Relaxed surfaces of Y2Ni4Ga3 (R-3m)

Miller indices refer to the conventional cell with roughly a = 5.2 Å, c = 37.0 Å. A slab's termination, or an adsorbate's site, needn't be the most stable one. Unless it was free, the lattice is the bulk crystal's, which may come from another functional.

A (10-11) slab (36 Ga, 48 Ni and 24 Y atoms), relaxed in r2SCAN:
108
Lattice="10.3625 0 0 -2.5906 12.125 0 0 0 28.6585" pbc="T T F"
Ga 5.182 8.73 7.822
Ga 0 8.66 7.863
Y 2.599 6.912 7.982
Y 7.765 6.911 7.974
Ni 7.766 0.149 8.247
Y 2.62 10.728 8.404
Y 7.743 10.723 8.404
Ga 1.266 4.218 9.048
Ga 6.454 4.205 9.048
Ga 9.089 4.205 9.049
Ga 3.914 4.213 9.05
Ni 7.769 2.241 9.351
Ni 2.589 2.27 9.471
Ni 0.001 10.53 9.614
Ni 5.183 10.465 9.66
Ni 0.005 6.332 9.777
Ni 5.177 6.305 9.794
Ni 0.026 2.372 10.14
Ni 5.157 2.368 10.14
Ni 1.349 0.349 10.23
Ni 3.832 0.35 10.234
Ni 6.491 0.357 10.227
Ni 9.052 0.36 10.222
Ga -1.295 8.53 10.187
Ga 1.296 8.532 10.189
Ga 3.886 8.502 10.19
Ga 6.477 8.498 10.188
Ni 2.592 10.594 11.059
Ni 7.768 10.597 11.057
Y 2.589 5.946 11.218
Y 7.774 5.942 11.21
Ga -0.004 4.338 11.506
Ga 5.186 4.334 11.508
Y 2.589 2.3 12.089
Y 7.774 2.298 12.06
Ni 0.004 0.626 12.208
Ni 5.178 0.62 12.214
Y 0 10.939 12.434
Ga 2.591 8.737 12.55
Ga 7.773 8.736 12.545
Y 5.18 10.95 12.454
Y 0 7.22 12.707
Y 5.182 7.225 12.705
Ni -0.005 2.675 13.39
Ni 5.186 2.673 13.382
Ga 1.302 4.712 13.814
Ga 3.882 4.713 13.813
Ga 6.482 4.717 13.809
Ga 9.061 4.716 13.81
Ni 2.59 10.902 13.785
Ni 7.771 10.904 13.77
Ni 1.295 0.83 14.329
Ni 3.888 0.828 14.333
Ni 6.477 0.83 14.329
Ni 9.065 0.833 14.325
Ni 2.581 6.893 14.328
Ni 7.782 6.893 14.33
Ga -1.302 9.074 14.845
Ga 1.301 9.07 14.849
Ga 3.881 9.069 14.849
Ga 6.481 9.073 14.845
Ni 2.591 2.882 14.889
Ni 7.772 2.883 14.873
Ni 0.005 11.11 15.268
Ni 5.176 11.113 15.276
Y 0 6.565 15.951
Y 5.181 6.56 15.953
Ga 2.59 5.05 16.114
Ga 7.772 5.048 16.109
Y 0 2.846 16.225
Y 5.182 2.836 16.204
Ni 7.775 1.041 16.444
Ni 2.587 1.035 16.451
Y 2.588 11.487 16.598
Y 7.773 11.486 16.57
Ga 0.004 9.448 17.152
Ga 5.176 9.451 17.151
Y 2.588 7.843 17.448
Y 7.774 7.84 17.441
Ni 2.595 3.188 17.601
Ni 7.77 3.192 17.6
Ni 1.241 1.311 18.429
Ni 3.901 1.301 18.436
Ni 6.462 1.303 18.431
Ni 9.121 1.311 18.425
Ga 1.295 5.255 18.472
Ga 3.886 5.288 18.47
Ga 6.476 5.284 18.468
Ga 9.066 5.253 18.47
Ni -0.026 11.414 18.518
Ni 5.206 11.418 18.519
Ni -0.005 7.453 18.882
Ni 5.186 7.48 18.864
Ni -0.001 3.256 19.044
Ni 5.18 3.32 18.999
Ni 7.774 11.515 19.187
Ni 2.594 11.545 19.308
Ga -1.266 9.567 19.611
Ga 1.274 9.58 19.61
Ga 3.908 9.581 19.61
Ga 6.449 9.573 19.608
Y 2.619 3.063 20.255
Y 7.743 3.058 20.255
Ni 5.187 1.512 20.411
Y 2.597 6.874 20.684
Y 7.764 6.874 20.677
Ga 0 5.126 20.796
Ga 5.181 5.056 20.837

A (10-11) slab (18 Ga, 24 Ni and 12 Y atoms), relaxed in r2SCAN with the first 20 atoms held:
54
Lattice="5.1813 0 0 -2.5906 12.125 0 0 0 28.3999" pbc="T T F"
Ga 0 4.378 11.844
Y 2.591 2.282 12.103
Ni 0 0.554 12.318
Y 0 10.95 12.533
Ga 2.591 8.854 12.791
Y 0 7.252 12.992
Ni 0 2.61 13.569
Ni 2.591 10.953 14.039
Ga 1.294 4.655 14.068
Ga 3.888 4.655 14.068
Ni 1.295 0.83 14.544
Ni 3.886 0.83 14.544
Ni 2.591 6.893 14.544
Ni 2.591 2.833 15.049
Ga -1.294 9.131 15.021
Ga 1.294 9.131 15.021
Ni 0 11.175 15.519
Y 0 6.533 16.096
Ga 2.591 4.932 16.297
Y 0 2.836 16.556
Ga 0 8.464 8.045
Y 0 1.732 8.091
Ni 2.591 0.086 8.247
Y 2.591 6.749 8.216
Y 2.591 10.392 8.426
Ni 2.591 2.203 9.275
Ga 1.282 4.21 9.385
Ga 3.899 4.21 9.385
Ni 0 10.416 9.738
Ni 0 6.296 10.099
Ni 1.274 0.312 10.22
Ni 3.908 0.312 10.22
Ga -1.291 8.471 10.422
Ga 1.291 8.471 10.422
Ni 0 2.356 10.654
Ni 2.591 10.567 11.125
Y 2.591 5.954 11.515
Ni 2.591 1.096 16.678
Y 2.591 11.511 16.815
Ga 0 9.46 17.318
Y 2.591 7.803 17.58
Ni 2.591 3.191 18.084
Ni 1.23 1.295 18.643
Ni 3.952 1.295 18.643
Ga 1.306 5.24 18.645
Ga 3.875 5.24 18.645
Ni 0 11.417 18.731
Ni 0 7.49 18.968
Ni 0 3.308 19.237
Ni 2.591 11.505 19.414
Ga -1.27 9.557 19.764
Ga 1.27 9.557 19.764
Y 2.591 6.917 20.821
Ga 0 5.315 20.857

A (01-12) slab (36 Ga, 48 Ni and 24 Y atoms), relaxed in r2SCAN:
108
Lattice="10.3625 0 0 0 12.3987 0 0 0 28.3637" pbc="T T F"
Ni 10.36 4.983 8.023
Ni 0.005 11.179 8.218
Ga 5.181 2.347 8.338
Ga 10.361 2.503 8.258
Y 2.637 4.2 8.491
Y 7.725 4.197 8.491
Ga 1.309 7.07 8.509
Ga 9.055 7.072 8.508
Y 2.59 0.223 8.571
Y 7.774 0.222 8.574
Ga 3.889 7.097 8.667
Ga 6.476 7.105 8.672
Ni 0.001 8.993 9.046
Ni 5.178 9.032 9.133
Ni 5.182 0.257 9.739
Ni 0.001 0.426 9.79
Ni 2.565 8.758 9.923
Ni 7.802 8.761 9.921
Ni 1.258 10.732 10.183
Ni 3.918 10.718 10.211
Ni 6.446 10.716 10.211
Ni 9.108 10.733 10.183
Y 5.183 4.921 10.488
Y 10.361 4.989 10.542
Ga 1.334 2.242 10.636
Ga 9.03 2.239 10.64
Ga 3.891 2.165 10.659
Ga 6.471 2.164 10.661
Ga 2.601 6.489 10.91
Ga 7.763 6.497 10.917
Ni 2.562 0.088 11.236
Ni 7.802 0.083 11.24
Y 5.184 8.485 11.702
Y 10.359 8.499 11.707
Ni 2.596 4.014 11.919
Ni 7.766 4.016 11.911
Ni 2.577 10.174 12.111
Ni 7.786 10.168 12.114
Y 5.183 11.925 12.555
Y 10.361 11.907 12.583
Ga 2.601 1.664 12.978
Ga 7.761 1.664 12.977
Ni 2.593 7.96 12.978
Ni 7.769 7.953 13
Ga 3.886 5.9 13.14
Ga 6.474 5.895 13.141
Ga 1.304 5.906 13.162
Ga 9.06 5.9 13.162
Y 0.005 3.143 13.256
Y 5.177 3.159 13.282
Ni 2.593 11.755 13.914
Ni 7.771 11.759 13.918
Ni 1.295 9.692 14.182
Ni 3.887 9.695 14.176
Ni 6.477 9.692 14.182
Ni 9.066 9.69 14.188
Ni 5.182 7.626 14.446
Ni 10.361 7.63 14.45
Y 2.586 3.842 15.107
Y 7.776 3.827 15.082
Ga 1.286 1.08 15.201
Ga 3.893 1.086 15.201
Ga 6.48 1.091 15.222
Ga 9.067 1.086 15.224
Ga 5.192 5.322 15.386
Ga 10.352 5.322 15.386
Ni 5.184 11.432 15.363
Ni 10.36 11.424 15.386
Y 2.592 7.478 15.781
Y 7.77 7.46 15.808
Ni 5.167 9.216 16.25
Ni 0.014 9.211 16.253
Ni 10.358 2.972 16.445
Ni 5.187 2.97 16.452
Y 2.594 10.885 16.657
Y 7.769 10.899 16.661
Ni 0.029 6.897 17.128
Ni 5.152 6.903 17.124
Ga 5.19 0.489 17.447
Ga 10.353 0.496 17.454
Ga 1.257 4.744 17.728
Ga 3.923 4.746 17.724
Ga 6.482 4.822 17.703
Ga 9.062 4.821 17.705
Y 2.592 1.997 17.822
Y 7.77 2.064 17.876
Ni 1.333 8.652 18.18
Ni 3.846 8.652 18.181
Ni 6.507 8.668 18.153
Ni 9.036 8.667 18.153
Ni 0.025 10.626 18.44
Ni 5.151 10.623 18.443
Ni 2.59 6.56 18.574
Ni 7.771 6.729 18.625
Ni 7.775 10.352 19.231
Ni 2.589 10.392 19.317
Ga 6.477 12.28 19.691
Ga 9.064 12.288 19.696
Y 0 6.763 19.793
Y 5.179 6.764 19.79
Y 5.228 2.789 19.872
Y 10.316 2.786 19.873
Ga 1.282 12.315 19.854
Ga 3.898 12.312 19.855
Ga 7.772 4.639 20.025
Ga 2.592 4.483 20.105
Ni 2.586 8.205 20.145
Ni 2.593 2.003 20.341

A (10-10) slab (42 Ga, 56 Ni and 28 Y atoms), relaxed in r2SCAN with the first 42 atoms held:
126
Lattice="5.1813 0 0 0 36.0973 0 0 0 25.7719" pbc="T T F"
Ga 1.297 8.179 11.392
Ga 3.884 8.179 11.392
Ni 1.295 12.032 11.391
Ni 3.886 12.032 11.391
Ga 1.294 15.886 11.39
Ga 3.888 15.886 11.39
Ni 0 0 12.139
Y 2.591 1.742 12.139
Ga 0 3.854 12.141
Y 2.591 5.468 12.139
Ni 2.591 10.146 12.139
Ni 2.591 13.957 12.139
Ni 2.591 18.049 12.139
Ni 2.591 22.14 12.139
Ni 2.591 25.952 12.139
Y 2.591 30.629 12.139
Ga 0 32.243 12.137
Y 2.591 34.355 12.139
Ga 1.294 20.211 12.888
Ga 3.888 20.211 12.888
Ni 1.295 24.065 12.887
Ni 3.886 24.065 12.887
Ga 1.297 27.919 12.886
Ga 3.884 27.919 12.886
Ni 0 1.887 13.635
Y 0 6.564 13.635
Ga 2.591 8.179 13.633
Y 0 10.29 13.635
Ni 2.591 12.032 13.635
Y 0 13.774 13.635
Ga 2.591 15.886 13.637
Y 0 17.501 13.635
Ni 0 22.178 13.635
Ni 0 25.99 13.635
Ni 0 30.081 13.635
Ni 0 34.173 13.635
Ni 1.295 0 14.383
Ni 3.886 0 14.383
Ga 1.294 3.854 14.382
Ga 3.888 3.854 14.382
Ga 1.297 32.243 14.384
Ga 3.884 32.243 14.384
Y 0 30.754 7.332
Ga 2.591 3.772 7.432
Y 0 5.369 7.432
Ga 2.591 32.471 7.377
Ni 2.591 0.02 8.022
Y 0 1.799 8.029
Y 0 34.338 8.014
Ga 1.325 28.075 8.121
Ga 3.856 28.075 8.121
Ga 1.304 20.249 8.227
Ga 3.877 20.249 8.227
Ni 0 22.217 8.206
Ni 0 26.126 8.239
Y 2.591 17.482 8.801
Ni 1.234 24.156 8.804
Ni 3.947 24.156 8.804
Ga 0 8.228 8.894
Ni 2.591 26.132 8.93
Y 2.591 6.696 9.013
Ga 0 15.754 9.003
Ni 2.591 22.204 9.059
Ni 2.591 30.04 9.123
Ni 2.591 1.948 9.295
Ni 2.591 34.172 9.288
Y 2.591 10.255 9.445
Ni 0 12.03 9.383
Y 2.591 13.797 9.471
Ga 1.305 32.158 9.734
Ga 3.877 32.158 9.734
Ga 1.302 3.982 9.798
Ga 3.879 3.982 9.798
Ni 1.274 0.011 10.032
Ni 3.907 0.011 10.032
Y 0 29.527 10.511
Ni 0 6.025 10.628
Ni 0 10.08 10.631
Y 0 18.58 10.552
Ga 2.591 20.177 10.576
Ga 2.591 27.882 10.571
Ni 0 1.983 10.713
Ni 0 13.931 10.682
Ni 2.591 24.073 10.75
Ni 0 34.136 10.713
Y 0 22.337 10.793
Y 0 25.795 10.834
Y 2.591 22.334 14.924
Ni 2.591 1.924 15.045
Ni 0 24.074 15.037
Y 2.591 25.793 14.991
Ni 2.591 6.026 15.132
Ni 2.591 34.175 15.146
Ga 0 20.286 15.179
Ga 0 27.913 15.221
Y 2.591 29.527 15.177
Ni 2.591 10.004 15.289
Ni 2.591 14.024 15.355
Y 2.591 18.537 15.379
Ni 1.249 12.006 15.58
Ni 3.932 12.006 15.58
Ga 1.316 8.061 16.04
Ga 3.865 8.061 16.04
Ni 0 10.041 16.193
Ni 0 13.957 16.183
Ga 1.281 15.946 16.205
Ga 3.9 15.946 16.205
Y 0 1.813 16.327
Y 0 34.348 16.325
Ni 2.591 0.032 16.387
Ni 0 18.125 16.436
Ga 2.591 3.73 16.783
Y 0 5.394 16.806
Ni 0 22.044 16.827
Ni 0 25.988 16.819
Y 0 30.673 16.941
Ga 2.591 32.373 16.884
Ni 1.365 23.997 16.974
Ni 3.816 23.997 16.974
Ni 2.591 21.985 17.484
Ga 1.248 20.038 17.614
Ga 3.933 20.038 17.614
Ni 2.591 25.932 17.585
Ga 1.298 27.914 17.675
Ga 3.883 27.914 17.675
Ni 2.591 30.032 17.66

A (11-29) slab (30 Ga, 40 Ni and 20 Y atoms), relaxed in r2SCAN with the first 24 atoms held:
90
Lattice="8.9742 0 0 -1.4957 14.3242 0 0 0 26.0957" pbc="T T F"
Y 5.983 9.999 11.126
Ga 2.989 6.317 11.832
Ni 7.479 1.674 11.917
Ga 1.498 11.355 12.002
Y 7.479 7.673 12.708
Y 2.991 3.137 12.862
Ni 5.983 3.259 12.941
Ga 0.749 5.615 12.919
Ga 5.236 5.613 12.922
Ni 0.748 0.971 13.005
Ni 5.235 0.971 13.005
Ni 0 3.291 12.962
Ni 4.487 8.133 13.005
Ni 0 12.975 13.049
Ga -0.749 10.651 13.092
Ga 3.738 10.653 13.089
Ni 2.991 13.007 13.07
Y 5.983 13.129 13.148
Y 1.496 8.593 13.303
Ga 7.477 4.911 14.008
Ni 2.991 0.268 14.093
Ga 5.985 9.949 14.178
Y 2.991 6.267 14.884
Y 7.479 1.731 15.039
Ga 3.073 0.095 7.795
Y 7.239 10.533 8.048
Ga 5.036 8.442 8.425
Ga -0.699 13.404 8.41
Ga 3.883 13.364 8.42
Ga 0.693 8.501 8.453
Y 1.615 11.378 8.565
Y 2.957 5.685 8.779
Ni 5.809 5.838 8.836
Ni 1.445 1.291 8.943
Ni 0.056 5.846 8.883
Ni 4.574 10.905 8.921
Ni 4.665 1.266 8.953
Y 7.542 1.472 8.989
Ni 0.755 3.561 8.965
Ni 5.232 3.555 8.962
Ga 7.403 7.652 9.212
Ga 6.027 12.76 9.729
Ni 3.01 2.903 9.898
Y 2.947 9.095 10.392
Ga 0.704 7.111 10.715
Ga 5.209 7.082 10.738
Ga -0.639 11.99 10.702
Ni 6.009 0.019 10.842
Y 7.46 4.471 10.789
Ni 1.482 4.63 10.871
Ni 4.482 4.662 10.864
Ni -0.013 9.568 10.865
Ga 3.68 12.102 10.86
Ni -1.448 14.309 10.861
Ni 0.755 2.294 10.963
Ni 5.236 2.299 10.957
Y 2.998 0.134 11.089
Ni 4.503 11.594 15.149
Ni 7.476 11.637 15.137
Ni -0.766 13.967 15.068
Ni 3.75 13.952 15.069
Ni 1.457 1.946 15.155
Ni 4.466 1.905 15.186
Ga 5.297 4.155 15.157
Ni 0.015 6.699 15.173
Y 1.509 11.754 15.187
Ga 0.639 4.263 15.305
Ga -0.72 9.171 15.301
Ga 3.756 9.197 15.274
Y 6.022 7.174 15.618
Ni 5.963 13.305 16.135
Ga 2.951 3.493 16.305
Ga 1.531 8.479 16.613
Y 2.931 0.406 17.053
Ni -0.002 0.58 17.134
Ni 5.856 0.599 17.111
Ni 4.392 5.371 17.085
Ni -0.679 12.644 17.069
Ni 3.675 12.646 17.069
Ni -0.021 10.278 17.245
Ni 3.109 10.283 17.285
Y 6.016 10.638 17.272
Y 7.346 4.907 17.457
Ga 0.677 2.822 17.563
Ga 5.12 2.856 17.551
Ga -0.739 7.828 17.621
Ga 3.904 7.825 17.598
Ni 1.506 11.992 17.775
Y 1.704 5.715 17.948
Ga 7.39 1.873 18.278
